Relaxed structures from a DFT study of an adlayer of CN on Si-terminated MnP-type RhSi(011) (axes b < a < c)

They can include metastable forms and reference structures, such as a clean host or a free molecule. Learned potentials proposed many of the starting structures, and made any amorphous part.

A slab (C8N8Rh48Si48), relaxed in rev-vdW-DF2 with the first 48 atoms held:
112
Lattice="13.2151 0 0 -5.5688 11.9845 0 0 0 25" pbc="T T F"
Si 12.645 1.027 6
Si 5.431 1.414 6
Si 7.949 4.023 6
Si 0.735 4.41 6
Si 3.253 7.019 6
Si 9.255 7.406 6
Si -1.443 10.016 6
Si 4.559 10.403 6
Rh 10.353 0.718 6.726
Rh 1.421 2.201 6.726
Rh 5.657 3.714 6.726
Rh 9.94 5.197 6.726
Rh 0.961 6.71 6.726
Rh 5.244 8.194 6.726
Rh -3.735 9.707 6.726
Rh 0.548 11.19 6.726
Rh 3.475 0.243 6.992
Rh 7.711 1.756 6.992
Rh -1.221 3.239 6.992
Rh 3.015 4.752 6.992
Rh 7.298 6.235 6.992
Rh -1.681 7.748 6.992
Rh 2.602 9.231 6.992
Rh 6.838 10.744 6.992
Si 3.701 2.543 7.718
Si 9.702 2.93 7.718
Si -0.995 5.539 7.718
Si 5.006 5.926 7.718
Si 7.524 8.535 7.718
Si 0.31 8.922 7.718
Si 2.828 11.531 7.718
Si -4.386 11.918 7.718
Si 0.161 2.173 8.795
Si 6.162 2.559 8.795
Si 8.68 5.169 8.795
Si 1.466 5.556 8.795
Si 3.984 8.165 8.795
Si -3.23 8.552 8.795
Si -0.712 11.161 8.795
Si 5.289 11.548 8.795
Rh 6.848 0.35 9.521
Rh 11.084 1.863 9.521
Rh 2.152 3.346 9.521
Rh 6.388 4.859 9.521
Rh -2.544 6.343 9.521
Rh 1.692 7.856 9.521
Rh 5.975 9.339 9.521
Rh -3.004 10.852 9.521
Rh 8.432 2.922 9.713
Rh -0.457 4.398 9.71
Rh 3.762 5.946 9.738
Rh 3.364 10.389 9.748
Rh 7.571 11.932 9.712
Rh 4.249 1.419 9.773
Rh 8.075 7.416 9.79
Rh -0.933 8.945 9.77
Si 9.117 0.727 10.491
Si 1.95 1.074 10.508
Si 4.424 3.727 10.481
Si 10.46 4.064 10.464
Si -0.315 6.702 10.49
Si 5.763 7.072 10.523
Si 8.244 9.73 10.47
Si 1.071 10.089 10.485
Si 2.245 6.716 11.566
Si 5.615 0.333 11.659
Si 11.658 0.812 11.711
Si 0.967 3.405 11.71
Si 6.909 3.769 11.66
Si 9.427 6.329 11.718
Si 4.819 9.401 11.703
Si -2.483 9.739 11.655
Rh 7.696 1.525 12.224
Rh -1.388 3.171 12.18
Rh 3.05 4.548 12.202
Rh -1.73 7.491 12.248
Rh 2.447 9.145 12.208
Rh 6.87 10.562 12.198
Rh 3.261 0.091 12.26
Rh 7.042 6.124 12.267
Rh 9.159 4.071 12.402
Rh 0.296 5.59 12.445
Rh 4.164 11.58 12.44
Rh 0.678 1.144 12.46
Rh 4.969 2.461 12.482
Rh 8.789 8.473 12.475
Rh -0.26 10.017 12.508
Rh 4.42 7.146 12.647
Si 0.485 7.833 13.217
Si 1.937 11.343 13.221
Si 9.939 1.935 13.25
Si 2.679 2.311 13.282
Si 5.199 4.989 13.297
Si -2.026 5.237 13.258
Si 6.532 8.328 13.32
Si -4.205 10.995 13.276
C 3.084 7.664 14.036
C 5.434 3.09 14.283
C -3.918 9.106 14.264
C 0.186 10.688 14.303
N 1.966 7.998 14.368
N 5.558 4.109 14.923
N -3.792 10.123 14.905
N 1.087 11.238 14.896
C 10.151 1.731 15.066
C 2.345 2.545 15.077
C -2.359 5.474 15.054
C 6.284 8.587 15.125
N 10.275 1.567 16.216
N 2.086 2.717 16.202
N -2.595 5.686 16.177
N 6.087 8.778 16.259

A slab (C8N8Rh48Si48), relaxed in rev-vdW-DF2 with the first 48 atoms held:
112
Lattice="13.2151 0 0 -5.5688 11.9845 0 0 0 25" pbc="T T F"
Si 12.645 1.027 6
Si 5.431 1.414 6
Si 7.949 4.023 6
Si 0.735 4.41 6
Si 3.253 7.019 6
Si 9.255 7.406 6
Si -1.443 10.016 6
Si 4.559 10.403 6
Rh 10.353 0.718 6.726
Rh 1.421 2.201 6.726
Rh 5.657 3.714 6.726
Rh 9.94 5.197 6.726
Rh 0.961 6.71 6.726
Rh 5.244 8.194 6.726
Rh -3.735 9.707 6.726
Rh 0.548 11.19 6.726
Rh 3.475 0.243 6.992
Rh 7.711 1.756 6.992
Rh -1.221 3.239 6.992
Rh 3.015 4.752 6.992
Rh 7.298 6.235 6.992
Rh -1.681 7.748 6.992
Rh 2.602 9.231 6.992
Rh 6.838 10.744 6.992
Si 3.701 2.543 7.718
Si 9.702 2.93 7.718
Si -0.995 5.539 7.718
Si 5.006 5.926 7.718
Si 7.524 8.535 7.718
Si 0.31 8.922 7.718
Si 2.828 11.531 7.718
Si -4.386 11.918 7.718
Si 0.161 2.173 8.795
Si 6.162 2.559 8.795
Si 8.68 5.169 8.795
Si 1.466 5.556 8.795
Si 3.984 8.165 8.795
Si -3.23 8.552 8.795
Si -0.712 11.161 8.795
Si 5.289 11.548 8.795
Rh 6.848 0.35 9.521
Rh 11.084 1.863 9.521
Rh 2.152 3.346 9.521
Rh 6.388 4.859 9.521
Rh -2.544 6.343 9.521
Rh 1.692 7.856 9.521
Rh 5.975 9.339 9.521
Rh -3.004 10.852 9.521
Rh -0.464 4.401 9.711
Rh 4.25 1.42 9.763
Rh 8.453 2.947 9.774
Rh 3.765 5.937 9.757
Rh 8.06 7.415 9.782
Rh -0.939 8.931 9.779
Rh 3.358 10.403 9.764
Rh 7.583 11.948 9.798
Si 9.115 0.716 10.518
Si 1.963 1.095 10.502
Si 4.425 3.713 10.495
Si 10.466 4.09 10.471
Si -0.317 6.697 10.504
Si 5.769 7.035 10.517
Si 8.267 9.71 10.491
Si 1.053 10.087 10.48
Si 0.938 3.401 11.644
Si 6.881 3.728 11.647
Si 2.242 6.696 11.558
Si 4.737 9.37 11.551
Si 5.62 0.323 11.654
Si 11.602 0.82 11.693
Si 9.42 6.342 11.653
Si -2.49 9.715 11.658
Rh 3.255 0.105 12.233
Rh -1.425 3.175 12.195
Rh 3.036 4.516 12.24
Rh 2.418 9.13 12.201
Rh 6.811 10.532 12.23
Rh 7.71 1.465 12.261
Rh 7.035 6.097 12.297
Rh -1.739 7.47 12.306
Rh 0.6 1.111 12.522
Rh 4.993 2.457 12.527
Rh 9.079 4.049 12.479
Rh 0.31 5.582 12.473
Rh 8.759 8.482 12.529
Rh -0.273 10.012 12.517
Rh 4.428 7.138 12.664
Rh 4.181 11.504 12.654
Si 0.507 7.839 13.203
Si 6.478 8.274 13.234
Si -4.166 10.976 13.232
Si 9.903 1.942 13.318
Si 2.727 2.333 13.256
Si 5.18 4.955 13.295
Si -1.954 5.275 13.259
Si 1.902 11.325 13.271
C 3.088 7.643 14.064
C 5.195 10.527 14.067
C 5.461 3.078 14.346
C 9.441 4.747 14.284
C -4.038 9.136 14.344
C 0.146 10.65 14.332
C 0.958 1.767 14.37
N 1.973 7.974 14.4
N 5.971 9.662 14.413
N 1.877 2.314 14.941
N 5.557 4.127 14.947
N 10.322 5.284 14.916
N -3.903 10.194 14.923
N 1.041 11.201 14.937
C 10.252 1.819 15.129
N 10.516 1.73 16.262

A slab (C8N8Rh48Si48), relaxed in rev-vdW-DF2 with the first 48 atoms held:
112
Lattice="13.2151 0 0 -5.5688 11.9845 0 0 0 25" pbc="T T F"
Si 12.645 1.027 6
Si 5.431 1.414 6
Si 7.949 4.023 6
Si 0.735 4.41 6
Si 3.253 7.019 6
Si 9.255 7.406 6
Si -1.443 10.016 6
Si 4.559 10.403 6
Rh 10.353 0.718 6.726
Rh 1.421 2.201 6.726
Rh 5.657 3.714 6.726
Rh 9.94 5.197 6.726
Rh 0.961 6.71 6.726
Rh 5.244 8.194 6.726
Rh -3.735 9.707 6.726
Rh 0.548 11.19 6.726
Rh 3.475 0.243 6.992
Rh 7.711 1.756 6.992
Rh -1.221 3.239 6.992
Rh 3.015 4.752 6.992
Rh 7.298 6.235 6.992
Rh -1.681 7.748 6.992
Rh 2.602 9.231 6.992
Rh 6.838 10.744 6.992
Si 3.701 2.543 7.718
Si 9.702 2.93 7.718
Si -0.995 5.539 7.718
Si 5.006 5.926 7.718
Si 7.524 8.535 7.718
Si 0.31 8.922 7.718
Si 2.828 11.531 7.718
Si -4.386 11.918 7.718
Si 0.161 2.173 8.795
Si 6.162 2.559 8.795
Si 8.68 5.169 8.795
Si 1.466 5.556 8.795
Si 3.984 8.165 8.795
Si -3.23 8.552 8.795
Si -0.712 11.161 8.795
Si 5.289 11.548 8.795
Rh 6.848 0.35 9.521
Rh 11.084 1.863 9.521
Rh 2.152 3.346 9.521
Rh 6.388 4.859 9.521
Rh -2.544 6.343 9.521
Rh 1.692 7.856 9.521
Rh 5.975 9.339 9.521
Rh -3.004 10.852 9.521
Rh 8.435 2.916 9.717
Rh -0.468 4.395 9.71
Rh 4.253 1.423 9.761
Rh 3.764 5.94 9.757
Rh 8.067 7.417 9.791
Rh -0.935 8.941 9.767
Rh 3.358 10.401 9.765
Rh 7.584 11.95 9.801
Si 9.125 0.714 10.506
Si 1.967 1.096 10.501
Si 4.434 3.718 10.498
Si 10.452 4.073 10.468
Si -0.316 6.7 10.488
Si 5.774 7.032 10.523
Si 8.267 9.714 10.491
Si 1.055 10.091 10.485
Si 0.945 3.41 11.646
Si 2.238 6.7 11.562
Si 4.737 9.381 11.554
Si 5.625 0.336 11.653
Si 11.608 0.825 11.693
Si 6.916 3.767 11.655
Si 9.428 6.36 11.724
Si -2.484 9.736 11.656
Rh 3.265 0.12 12.234
Rh 7.73 1.5 12.23
Rh -1.414 3.166 12.198
Rh 3.042 4.527 12.239
Rh 2.418 9.131 12.207
Rh 6.809 10.544 12.23
Rh 7.054 6.124 12.314
Rh -1.731 7.501 12.251
Rh 9.153 4.09 12.408
Rh 0.288 5.583 12.448
Rh 0.608 1.116 12.52
Rh 5.005 2.47 12.526
Rh 8.763 8.511 12.534
Rh -0.264 10.028 12.519
Rh 4.433 7.147 12.663
Rh 4.184 11.523 12.66
Si 0.476 7.832 13.211
Si 6.483 8.286 13.239
Si -4.157 10.987 13.237
Si 9.904 1.979 13.3
Si 2.739 2.344 13.253
Si 5.207 4.965 13.293
Si -2.036 5.258 13.261
Si 1.911 11.345 13.267
C 3.082 7.65 14.055
C 5.202 10.545 14.065
C 5.459 3.093 14.348
C 0.156 10.675 14.331
C 0.966 1.786 14.361
N 1.964 7.983 14.378
C -4.03 9.156 14.355
N 5.978 9.677 14.407
N 1.884 2.333 14.933
N -3.896 10.215 14.93
N 1.052 11.232 14.93
N 5.551 4.137 14.954
C 10.152 1.896 15.127
C -2.327 5.497 15.069
N -2.514 5.715 16.2
N 10.335 1.841 16.278

A slab (C12N12Rh48Si48), relaxed in rev-vdW-DF2 with the first 48 atoms held:
120
Lattice="13.2151 0 0 -5.5688 11.9845 0 0 0 25" pbc="T T F"
Si 12.645 1.027 6
Si 5.431 1.414 6
Si 7.949 4.023 6
Si 0.735 4.41 6
Si 3.253 7.019 6
Si 9.255 7.406 6
Si -1.443 10.016 6
Si 4.559 10.403 6
Rh 10.353 0.718 6.726
Rh 1.421 2.201 6.726
Rh 5.657 3.714 6.726
Rh 9.94 5.197 6.726
Rh 0.961 6.71 6.726
Rh 5.244 8.194 6.726
Rh -3.735 9.707 6.726
Rh 0.548 11.19 6.726
Rh 3.475 0.243 6.992
Rh 7.711 1.756 6.992
Rh -1.221 3.239 6.992
Rh 3.015 4.752 6.992
Rh 7.298 6.235 6.992
Rh -1.681 7.748 6.992
Rh 2.602 9.231 6.992
Rh 6.838 10.744 6.992
Si 3.701 2.543 7.718
Si 9.702 2.93 7.718
Si -0.995 5.539 7.718
Si 5.006 5.926 7.718
Si 7.524 8.535 7.718
Si 0.31 8.922 7.718
Si 2.828 11.531 7.718
Si -4.386 11.918 7.718
Si 0.161 2.173 8.795
Si 6.162 2.559 8.795
Si 8.68 5.169 8.795
Si 1.466 5.556 8.795
Si 3.984 8.165 8.795
Si -3.23 8.552 8.795
Si -0.712 11.161 8.795
Si 5.289 11.548 8.795
Rh 6.848 0.35 9.521
Rh 11.084 1.863 9.521
Rh 2.152 3.346 9.521
Rh 6.388 4.859 9.521
Rh -2.544 6.343 9.521
Rh 1.692 7.856 9.521
Rh 5.975 9.339 9.521
Rh -3.004 10.852 9.521
Rh -0.471 4.378 9.742
Rh 8.039 7.392 9.734
Rh 7.579 11.894 9.735
Rh 4.178 1.367 9.765
Rh 8.435 2.915 9.781
Rh 3.734 5.878 9.768
Rh -0.964 8.907 9.75
Rh 3.349 10.378 9.785
Si 9.116 0.721 10.531
Si 1.901 1.079 10.522
Si 4.414 3.694 10.481
Si 10.464 4.076 10.505
Si -0.279 6.711 10.473
Si 5.768 7.059 10.494
Si 8.255 9.685 10.514
Si 1.069 10.065 10.493
Si 5.524 0.342 11.498
Si 11.635 0.616 11.527
Si 9.326 6.314 11.522
Si 2.227 6.67 11.502
Si 0.978 3.361 11.631
Si 6.925 3.832 11.648
Si -2.515 9.764 11.632
Si 4.797 9.384 11.653
Rh -1.367 2.966 12.193
Rh -1.838 7.484 12.223
Rh 6.844 10.478 12.241
Rh 7.527 1.537 12.28
Rh 7.077 6.138 12.264
Rh 2.448 9.005 12.306
Rh 4.916 2.583 12.414
Rh 4.483 7.073 12.414
Rh 3.327 0.078 12.516
Rh 9.258 4.163 12.498
Rh 2.945 4.583 12.535
Rh 0.296 5.674 12.456
Rh -0.116 10.152 12.472
Rh 4.139 11.655 12.518
Rh 0.693 1.037 12.641
Rh 8.75 8.505 12.652
Si 5.295 4.873 13.287
Si 6.417 8.302 13.319
Si 2.654 2.301 13.368
Si -4.23 10.815 13.409
Si 10.653 1.501 13.73
C -1.176 4.08 13.697
Si 10.493 5.794 13.732
Si 1.252 7.522 13.705
C -0.923 8.137 13.738
Si 1.198 11.782 13.695
C 8.457 2.212 13.77
C 2.689 10.11 13.816
C 2.445 5.507 14.134
C -1.156 11.928 14.092
C -0.317 0.994 14.325
C 9.077 7.571 14.335
N 9.319 2.397 14.614
N -1.326 4.938 14.553
N -0.093 8.373 14.606
N 2.528 10.973 14.669
N 5.368 0.075 14.828
N 2.111 6.418 14.861
N 11.888 1.071 14.973
N 9.581 6.697 14.994
C 5.667 4.554 15.065
C 5.91 8.518 15.079
C 2.517 2.438 15.205
C -3.957 10.662 15.231
N 6.017 4.283 16.145
N 5.447 8.696 16.136
N 2.398 2.565 16.359
N -3.726 10.522 16.366

A slab (C12N12Rh48Si48), relaxed in rev-vdW-DF2 with the first 48 atoms held:
120
Lattice="13.2151 0 0 -5.5688 11.9845 0 0 0 25" pbc="T T F"
Si 12.645 1.027 6
Si 5.431 1.414 6
Si 7.949 4.023 6
Si 0.735 4.41 6
Si 3.253 7.019 6
Si 9.255 7.406 6
Si -1.443 10.016 6
Si 4.559 10.403 6
Rh 10.353 0.718 6.726
Rh 1.421 2.201 6.726
Rh 5.657 3.714 6.726
Rh 9.94 5.197 6.726
Rh 0.961 6.71 6.726
Rh 5.244 8.194 6.726
Rh -3.735 9.707 6.726
Rh 0.548 11.19 6.726
Rh 3.475 0.243 6.992
Rh 7.711 1.756 6.992
Rh -1.221 3.239 6.992
Rh 3.015 4.752 6.992
Rh 7.298 6.235 6.992
Rh -1.681 7.748 6.992
Rh 2.602 9.231 6.992
Rh 6.838 10.744 6.992
Si 3.701 2.543 7.718
Si 9.702 2.93 7.718
Si -0.995 5.539 7.718
Si 5.006 5.926 7.718
Si 7.524 8.535 7.718
Si 0.31 8.922 7.718
Si 2.828 11.531 7.718
Si -4.386 11.918 7.718
Si 0.161 2.173 8.795
Si 6.162 2.559 8.795
Si 8.68 5.169 8.795
Si 1.466 5.556 8.795
Si 3.984 8.165 8.795
Si -3.23 8.552 8.795
Si -0.712 11.161 8.795
Si 5.289 11.548 8.795
Rh 6.848 0.35 9.521
Rh 11.084 1.863 9.521
Rh 2.152 3.346 9.521
Rh 6.388 4.859 9.521
Rh -2.544 6.343 9.521
Rh 1.692 7.856 9.521
Rh 5.975 9.339 9.521
Rh -3.004 10.852 9.521
Rh 8.036 7.386 9.727
Rh 4.208 1.377 9.754
Rh 8.445 2.935 9.756
Rh -0.471 4.398 9.77
Rh 3.734 5.902 9.756
Rh -0.962 8.899 9.778
Rh 3.348 10.371 9.767
Rh 7.561 11.867 9.757
Si 9.127 0.729 10.445
Si 1.935 1.054 10.454
Si 4.44 3.698 10.468
Si -0.261 6.708 10.548
Si 5.761 7.056 10.477
Si 8.266 9.666 10.514
Si 1.057 10.051 10.491
Si 10.475 4.074 10.569
Si 11.667 0.795 11.529
Si 5.595 0.359 11.615
Si 0.965 3.336 11.599
Si 9.343 6.333 11.551
Si 2.182 6.792 11.561
Si 4.769 9.369 11.645
Si -2.492 9.697 11.62
Si 6.954 3.831 11.65
Rh 7.6 1.526 12.192
Rh 7.072 6.155 12.239
Rh 3.33 0.048 12.331
Rh -1.8 7.436 12.278
Rh 2.483 9.107 12.291
Rh 0.716 1.071 12.403
Rh 4.964 2.58 12.415
Rh -1.332 3.049 12.35
Rh 2.953 4.56 12.35
Rh 4.462 7.091 12.409
Rh 6.74 10.587 12.418
Rh 4.121 11.625 12.414
Rh 9.234 4.185 12.538
Rh 0.371 5.447 12.503
Rh -0.136 10.16 12.465
Rh 8.741 8.587 12.664
Si 2.691 2.257 13.26
Si 5.25 4.885 13.256
Si 6.428 8.237 13.328
Si -4.179 10.9 13.344
Si 1.868 11.262 13.255
Si 10.505 1.657 13.661
C 8.28 2.147 13.849
C -0.993 4.335 13.805
C 2.079 5.541 13.846
C -0.698 7.863 13.765
Si 10.406 5.801 13.856
C -1.46 11.365 14.043
C 6.032 11.442 14.003
Si 1.773 7.989 14.114
C 9.07 7.687 14.372
N 9.153 2.442 14.649
N 11.204 0.337 14.732
N -1.534 4.932 14.732
N 2.238 6.393 14.721
N 0.081 8.105 14.658
C 2.305 2.438 15.052
C 5.526 4.641 15.059
N 9.504 6.796 15.052
C 5.912 8.389 15.092
N -1.048 10.949 15.066
C 1.978 11.386 15.09
C -4.27 10.948 15.184
N 1.947 2.635 16.145
N 5.422 8.469 16.148
N 5.79 4.428 16.177
N 2.216 11.408 16.233
N -4.468 10.968 16.333

A slab (C12N12Rh48Si48), relaxed in rev-vdW-DF2 with the first 48 atoms held:
120
Lattice="13.2151 0 0 -5.5688 11.9845 0 0 0 25" pbc="T T F"
Si 12.645 1.027 6
Si 5.431 1.414 6
Si 7.949 4.023 6
Si 0.735 4.41 6
Si 3.253 7.019 6
Si 9.255 7.406 6
Si -1.443 10.016 6
Si 4.559 10.403 6
Rh 10.353 0.718 6.726
Rh 1.421 2.201 6.726
Rh 5.657 3.714 6.726
Rh 9.94 5.197 6.726
Rh 0.961 6.71 6.726
Rh 5.244 8.194 6.726
Rh -3.735 9.707 6.726
Rh 0.548 11.19 6.726
Rh 3.475 0.243 6.992
Rh 7.711 1.756 6.992
Rh -1.221 3.239 6.992
Rh 3.015 4.752 6.992
Rh 7.298 6.235 6.992
Rh -1.681 7.748 6.992
Rh 2.602 9.231 6.992
Rh 6.838 10.744 6.992
Si 3.701 2.543 7.718
Si 9.702 2.93 7.718
Si -0.995 5.539 7.718
Si 5.006 5.926 7.718
Si 7.524 8.535 7.718
Si 0.31 8.922 7.718
Si 2.828 11.531 7.718
Si -4.386 11.918 7.718
Si 0.161 2.173 8.795
Si 6.162 2.559 8.795
Si 8.68 5.169 8.795
Si 1.466 5.556 8.795
Si 3.984 8.165 8.795
Si -3.23 8.552 8.795
Si -0.712 11.161 8.795
Si 5.289 11.548 8.795
Rh 6.848 0.35 9.521
Rh 11.084 1.863 9.521
Rh 2.152 3.346 9.521
Rh 6.388 4.859 9.521
Rh -2.544 6.343 9.521
Rh 1.692 7.856 9.521
Rh 5.975 9.339 9.521
Rh -3.004 10.852 9.521
Rh 7.576 11.899 9.727
Rh 4.177 1.368 9.772
Rh 8.432 2.915 9.771
Rh -0.469 4.38 9.751
Rh 3.733 5.874 9.769
Rh 8.014 7.36 9.773
Rh -0.958 8.907 9.774
Rh 3.351 10.38 9.791
Si 9.117 0.722 10.531
Si 1.891 1.088 10.535
Si 4.402 3.695 10.487
Si 10.469 4.073 10.483
Si -0.277 6.709 10.498
Si 5.742 7.068 10.492
Si 8.228 9.704 10.483
Si 1.075 10.066 10.503
Si 5.536 0.345 11.502
Si 11.637 0.649 11.531
Si 9.379 6.33 11.505
Si 2.242 6.679 11.512
Si 0.979 3.368 11.638
Si 6.923 3.826 11.63
Si -2.484 9.797 11.627
Si 4.802 9.395 11.652
Rh -1.372 2.986 12.229
Rh 6.839 10.512 12.236
Rh 7.536 1.547 12.272
Rh -1.82 7.528 12.294
Rh 2.467 8.997 12.311
Rh 4.924 2.594 12.422
Rh 4.538 7.066 12.439
Rh 8.783 8.553 12.412
Rh 3.346 0.106 12.52
Rh 9.294 4.156 12.477
Rh 2.945 4.593 12.542
Rh 0.3 5.681 12.481
Rh 7.19 6.124 12.536
Rh -0.101 10.149 12.493
Rh 4.145 11.658 12.52
Rh 0.7 1.052 12.673
Si 5.261 4.844 13.322
Si 6.449 8.373 13.294
Si -4.21 10.793 13.345
Si 2.66 2.314 13.384
C 8.486 2.236 13.745
C -1.167 4.103 13.738
Si -2.642 5.821 13.701
Si 1.24 7.538 13.717
Si 1.22 11.794 13.692
Si 10.672 1.481 13.751
C -0.9 8.235 13.785
C 2.71 10.11 13.822
C 2.436 5.517 14.142
C 8.235 6.055 14.14
C -1.144 11.945 14.101
C -0.304 0.977 14.36
N 9.339 2.396 14.606
N -1.301 4.959 14.603
N -0.06 8.411 14.661
N 2.541 10.973 14.672
N 5.389 0.077 14.827
N 9.208 6.122 14.86
N 2.112 6.432 14.868
N 11.896 1.05 15.002
C 5.562 4.487 15.108
C 6.012 8.548 15.078
C -3.882 10.389 15.117
C 2.522 2.437 15.223
N 5.835 4.176 16.2
N 5.613 8.704 16.163
N -3.603 10.014 16.187
N 2.389 2.542 16.377

A slab (C12N12Rh48Si48), relaxed in rev-vdW-DF2 with the first 48 atoms held:
120
Lattice="13.2151 0 0 -5.5688 11.9845 0 0 0 25" pbc="T T F"
Si 12.645 1.027 6
Si 5.431 1.414 6
Si 7.949 4.023 6
Si 0.735 4.41 6
Si 3.253 7.019 6
Si 9.255 7.406 6
Si -1.443 10.016 6
Si 4.559 10.403 6
Rh 10.353 0.718 6.726
Rh 1.421 2.201 6.726
Rh 5.657 3.714 6.726
Rh 9.94 5.197 6.726
Rh 0.961 6.71 6.726
Rh 5.244 8.194 6.726
Rh -3.735 9.707 6.726
Rh 0.548 11.19 6.726
Rh 3.475 0.243 6.992
Rh 7.711 1.756 6.992
Rh -1.221 3.239 6.992
Rh 3.015 4.752 6.992
Rh 7.298 6.235 6.992
Rh -1.681 7.748 6.992
Rh 2.602 9.231 6.992
Rh 6.838 10.744 6.992
Si 3.701 2.543 7.718
Si 9.702 2.93 7.718
Si -0.995 5.539 7.718
Si 5.006 5.926 7.718
Si 7.524 8.535 7.718
Si 0.31 8.922 7.718
Si 2.828 11.531 7.718
Si -4.386 11.918 7.718
Si 0.161 2.173 8.795
Si 6.162 2.559 8.795
Si 8.68 5.169 8.795
Si 1.466 5.556 8.795
Si 3.984 8.165 8.795
Si -3.23 8.552 8.795
Si -0.712 11.161 8.795
Si 5.289 11.548 8.795
Rh 6.848 0.35 9.521
Rh 11.084 1.863 9.521
Rh 2.152 3.346 9.521
Rh 6.388 4.859 9.521
Rh -2.544 6.343 9.521
Rh 1.692 7.856 9.521
Rh 5.975 9.339 9.521
Rh -3.004 10.852 9.521
Rh -0.953 8.922 9.739
Rh 4.192 1.364 9.772
Rh 8.433 2.906 9.801
Rh -0.474 4.383 9.772
Rh 3.736 5.887 9.76
Rh 8.031 7.372 9.759
Rh 3.352 10.393 9.781
Rh 7.559 11.894 9.758
Si -0.262 6.726 10.449
Si 1.921 1.066 10.483
Si 4.416 3.693 10.477
Si 10.45 4.059 10.5
Si 5.755 7.056 10.465
Si 8.258 9.693 10.467
Si 9.127 0.718 10.571
Si 1.082 10.061 10.554
Si 5.572 0.352 11.53
Si 2.28 6.827 11.541
Si 11.581 0.813 11.565
Si 0.952 3.405 11.641
Si 6.925 3.734 11.627
Si 9.43 6.352 11.617
Si 4.781 9.334 11.601
Si -2.433 9.827 11.634
Rh -1.789 7.531 12.185
Rh -1.319 3.117 12.293
Rh 7.172 6.061 12.338
Rh 6.772 10.563 12.34
Rh 0.68 1.096 12.424
Rh 7.608 1.496 12.353
Rh 4.93 2.61 12.438
Rh 2.925 4.629 12.427
Rh 0.307 5.655 12.421
Rh 4.547 7.074 12.427
Rh 8.785 8.579 12.415
Rh 2.491 9.073 12.386
Rh 3.345 0.149 12.522
Rh 9.266 4.162 12.488
Rh -0.113 10.183 12.531
Rh 4.198 11.45 12.523
Si 2.603 2.349 13.302
Si 5.239 4.869 13.29
Si -1.944 5.285 13.253
Si 6.514 8.265 13.265
Si -4.19 10.848 13.278
Si 1.137 7.654 13.68
C 8.752 1.974 13.79
C -1.084 8.18 13.82
C 5.894 11.557 13.842
Si 1.09 11.84 13.83
C 2.865 10.369 13.855
C 2.265 5.489 14.028
Si 11.199 2.027 14.14
C 7.974 5.47 14.062
C 4.32 0.137 14.168
N -0.219 8.461 14.636
N 11.657 0.42 14.717
N 9.519 2.171 14.71
N 1.861 6.359 14.762
N 2.311 10.968 14.776
N 5.26 0.257 14.919
C 2.118 2.458 15.078
C 5.241 4.615 15.113
N 8.437 5.12 15.087
C -1.791 5.405 15.086
C 6.101 8.413 15.055
C -4.013 10.605 15.097
N 1.65 2.508 16.146
N 5.7 8.559 16.142
N 5.109 4.361 16.245
N -1.498 5.433 16.216
N -3.845 10.38 16.229
